Relaxed structures: Fm-3m Co(111) on Pnma SrZnO2(001)

7 cells of Co(111) on 2 of SrZnO2(001), with [12-3] along [010]; the film is strained by +2.1% and +1.7% in the plane and −2.1% along its normal. The learned potential PET-MAD placed the film on the substrate, for up to three pairs of terminations. DFT then relaxed up to 6 Å on each side of the interface, with the rest of the substrate held and the rest of the film rigid, and the same atoms of each slab alone.

The strained slab of Fm-3m Co(111) alone (Co42), relaxed in r2SCAN+rVV10:
42
Lattice="-6.6658 0 0 -3.3329 -5.7911 0 0 0 23.04" pbc="T T F"
Co -4.898 -5.409 6.584
Co -9.183 -4.581 6.584
Co -6.803 -3.754 6.584
Co -4.422 -2.927 6.584
Co -2.041 -2.099 6.584
Co -6.327 -1.272 6.584
Co -3.946 -0.445 6.584
Co -6.33 -5.133 8.499
Co -3.95 -4.305 8.499
Co -8.235 -3.478 8.499
Co -5.854 -2.651 8.499
Co -3.474 -1.824 8.499
Co -1.093 -0.996 8.499
Co -5.378 -0.169 8.499
Co -3.475 -5.688 10.521
Co -7.76 -4.861 10.521
Co -5.379 -4.034 10.521
Co -2.999 -3.206 10.52
Co -7.284 -2.379 10.521
Co -4.903 -1.552 10.521
Co -2.522 -0.724 10.521
Co -4.904 -5.412 12.51
Co -9.189 -4.584 12.51
Co -6.808 -3.757 12.51
Co -4.427 -2.93 12.51
Co -2.047 -2.102 12.51
Co -6.332 -1.275 12.51
Co -3.951 -0.448 12.51
Co -6.332 -5.136 14.49
Co -3.951 -4.308 14.49
Co -8.236 -3.481 14.49
Co -5.856 -2.654 14.49
Co -3.475 -1.827 14.49
Co -1.095 -0.999 14.49
Co -5.38 -0.172 14.49
Co -3.475 -5.687 16.47
Co -7.76 -4.86 16.47
Co -5.38 -4.033 16.47
Co -2.999 -3.205 16.47
Co -7.284 -2.378 16.47
Co -4.904 -1.551 16.47
Co -2.523 -0.723 16.47
